Relaxed surfaces of Zr28C32Sc8SCl6Au (P3m1)

Miller indices refer to the conventional cell with roughly a = 6.7 Å, c = 28.1 Å. A slab's termination, or an adsorbate's site, needn't be the most stable one. Unless it was free, the lattice is the bulk crystal's, which may come from another functional.

A (0001) slab (1 Au, 32 C, 6 Cl, 1 S, 8 Sc and 28 Zr atoms), relaxed in RPBE with the first 36 atoms held:
76
Lattice="6.7387 0 0 -3.3694 5.8359 0 0 0 40.343" pbc="T T F"
Au 0 0 6.261
Cl 3.369 0 6.546
Cl -1.685 2.918 6.546
Cl 1.685 2.918 6.546
Sc 0 1.945 8.279
Sc 3.369 1.945 8.285
Sc -1.685 4.863 8.279
Sc 1.685 4.863 8.279
C 1.687 0.974 9.519
C 5.051 0.974 9.519
C 0 3.891 9.516
C 3.369 3.887 9.519
Zr 0 0 10.901
Zr 3.369 0 10.903
Zr -1.684 2.918 10.903
Zr 1.684 2.918 10.903
C 0 1.945 12.263
C 3.369 1.945 12.265
C -1.685 4.863 12.263
C 1.685 4.863 12.263
Zr 1.685 0.973 13.63
Zr 5.054 0.973 13.63
Zr 0 3.891 13.631
Zr 3.369 3.89 13.63
C 0 0 14.991
C 3.369 0 14.991
C -1.685 2.918 14.991
C 1.685 2.918 14.991
Zr 0 1.945 16.353
Zr 3.369 1.945 16.353
Zr -1.685 4.863 16.353
Zr 1.685 4.863 16.353
C 1.685 0.973 17.715
C 5.054 0.973 17.715
C 0 3.891 17.714
C 3.369 3.891 17.715
Zr 0 0 19.074
Zr 3.369 0.001 19.076
Zr -1.685 2.918 19.076
Zr 1.685 2.918 19.076
C 0 1.946 20.438
C 3.369 1.945 20.436
C -1.684 4.863 20.438
C 1.684 4.863 20.438
Zr 1.684 0.972 21.797
Zr 5.055 0.972 21.797
Zr 0 3.891 21.794
Zr 3.369 3.891 21.797
C 0 0 23.157
C 3.369 0.002 23.161
C 1.686 2.917 23.161
C 5.053 2.917 23.161
Zr 0 1.946 24.523
Zr 3.369 1.945 24.52
Zr -1.684 4.863 24.523
Zr 1.684 4.863 24.523
C 1.681 0.971 25.883
C 5.057 0.971 25.883
C 0 3.891 25.873
C 3.369 3.894 25.883
Zr 0 0 27.254
Zr 3.369 0.001 27.267
Zr 1.685 2.918 27.267
Zr 5.053 2.918 27.267
C 3.369 1.945 28.597
C 0 1.962 28.604
C -1.67 4.855 28.604
C 1.67 4.855 28.604
Sc 1.656 0.956 29.932
Sc 5.082 0.956 29.932
Sc 0 3.891 29.887
Sc 3.369 3.923 29.932
S 0 0 31.505
Cl -1.681 2.92 31.591
Cl 1.681 2.92 31.591
Cl 0 5.832 31.591

A (0001) slab with H added as an adsorbate (1 Au, 32 C, 6 Cl, 1 H, 1 S, 8 Sc and 28 Zr atoms), relaxed in RPBE with the first 36 atoms held:
77
Lattice="6.7387 0 0 -3.3694 5.8359 0 0 0 40.343" pbc="T T F"
Au 0 0 6.261
Cl 3.369 0 6.546
Cl -1.685 2.918 6.546
Cl 1.685 2.918 6.546
Sc 0 1.945 8.279
Sc 3.369 1.945 8.285
Sc -1.685 4.863 8.279
Sc 1.685 4.863 8.279
C 1.687 0.974 9.519
C 5.051 0.974 9.519
C 0 3.891 9.516
C 3.369 3.887 9.519
Zr 0 0 10.901
Zr 3.369 0 10.903
Zr -1.684 2.918 10.903
Zr 1.684 2.918 10.903
C 0 1.945 12.263
C 3.369 1.945 12.265
C -1.685 4.863 12.263
C 1.685 4.863 12.263
Zr 1.685 0.973 13.63
Zr 5.054 0.973 13.63
Zr 0 3.891 13.631
Zr 3.369 3.89 13.63
C 0 0 14.991
C 3.369 0 14.991
C -1.685 2.918 14.991
C 1.685 2.918 14.991
Zr 0 1.945 16.353
Zr 3.369 1.945 16.353
Zr -1.685 4.863 16.353
Zr 1.685 4.863 16.353
C 1.685 0.973 17.715
C 5.054 0.973 17.715
C 0 3.891 17.714
C 3.369 3.891 17.715
Zr 0 0 19.073
Zr 3.369 0 19.073
Zr -1.685 2.918 19.073
Zr 1.685 2.918 19.073
C 0 1.945 20.435
C 3.369 1.945 20.435
C -1.685 4.863 20.435
C 1.685 4.863 20.435
Zr 1.685 0.973 21.789
Zr 5.054 0.973 21.789
Zr 0 3.891 21.79
Zr 3.369 3.89 21.789
C 0 0 23.158
C 3.369 0 23.157
C -1.684 2.918 23.156
C 1.684 2.918 23.157
Zr 0 1.944 24.508
Zr 3.369 1.945 24.508
Zr -1.686 4.864 24.508
Zr 1.686 4.864 24.508
C 1.684 0.973 25.882
C 5.054 0.973 25.882
C 0 3.891 25.882
C 3.369 3.891 25.882
Zr 0 0 27.242
Zr -1.683 2.919 27.23
Zr 1.683 2.919 27.23
Zr 0 5.834 27.23
C 0 1.948 28.621
C 3.369 1.945 28.611
C -1.683 4.862 28.621
C 1.682 4.862 28.62
Sc 1.705 0.985 29.857
Sc 5.035 0.984 29.857
Sc 0 3.891 29.855
Sc 3.369 3.868 29.857
S 0.002 0 31.502
Cl 3.371 0.001 31.588
Cl -1.684 2.918 31.588
Cl 1.687 2.918 31.588
H 3.366 5.833 32.849

A (0001) slab with OH added as an adsorbate (1 Au, 32 C, 6 Cl, 1 H, 1 O, 1 S, 8 Sc and 28 Zr atoms), relaxed in RPBE with the first 40 atoms held:
78
Lattice="6.7387 0 0 -3.3694 5.8359 0 0 0 40.343" pbc="T T F"
Cl -1.682 2.92 6.249
Cl 1.682 2.92 6.249
Cl 0 5.832 6.249
S 0 0 6.338
Sc 1.656 0.956 7.909
Sc 5.082 0.956 7.909
Sc 3.369 3.923 7.909
Sc 0 3.891 7.954
C 3.369 1.945 9.244
C 0 1.961 9.236
C -1.671 4.855 9.236
C 1.671 4.855 9.236
Zr 0 0 10.586
Zr 3.369 0.002 10.574
Zr 1.686 2.917 10.574
Zr 5.052 2.917 10.574
C 1.682 0.971 11.957
C 5.056 0.971 11.957
C 0 3.891 11.965
C 3.369 3.893 11.957
Zr 0 1.946 13.315
Zr 3.369 1.945 13.318
Zr -1.684 4.863 13.315
Zr 1.684 4.863 13.315
C 0 0 14.684
C 3.369 0.001 14.681
C 1.685 2.917 14.681
C 5.053 2.917 14.681
Zr 1.684 0.972 16.043
Zr 5.054 0.972 16.043
Zr 0 3.891 16.045
Zr 3.369 3.891 16.043
C 0 1.946 17.404
C 3.369 1.945 17.406
C -1.684 4.863 17.404
C 1.684 4.863 17.404
Zr 0 0 18.768
Zr 3.369 0 18.767
Zr -1.685 2.918 18.767
Zr 1.685 2.918 18.767
C 1.685 0.973 20.126
C 5.053 0.973 20.126
C 0 3.891 20.126
C 3.369 3.89 20.126
Zr 0 1.945 21.485
Zr 3.369 1.945 21.483
Zr -1.685 4.863 21.485
Zr 1.685 4.863 21.485
C 0 0 22.845
C -1.684 2.919 22.85
C 1.683 2.919 22.85
C 0 5.834 22.85
Zr 1.687 0.974 24.206
Zr 5.051 0.974 24.206
Zr 0 3.89 24.203
Zr 3.369 3.887 24.206
C -0.001 1.942 25.575
C 3.369 1.945 25.566
C -1.688 4.865 25.575
C 1.687 4.865 25.575
Zr 6.738 0 26.909
Zr -1.679 2.921 26.943
Zr 1.678 2.921 26.944
Zr -0.001 5.829 26.944
C 1.692 0.977 28.304
C 5.045 0.977 28.304
C -0.001 3.89 28.305
C 3.369 3.881 28.304
Sc 3.369 1.945 29.549
Sc -0.001 1.89 29.578
Sc -1.733 4.891 29.578
Sc 1.732 4.891 29.578
O 6.738 0 30.683
Cl 3.369 0.002 31.285
Cl 1.686 2.917 31.285
Cl 5.052 2.917 31.285
H 6.738 -0.001 31.696
Au -3.368 5.833 33.897
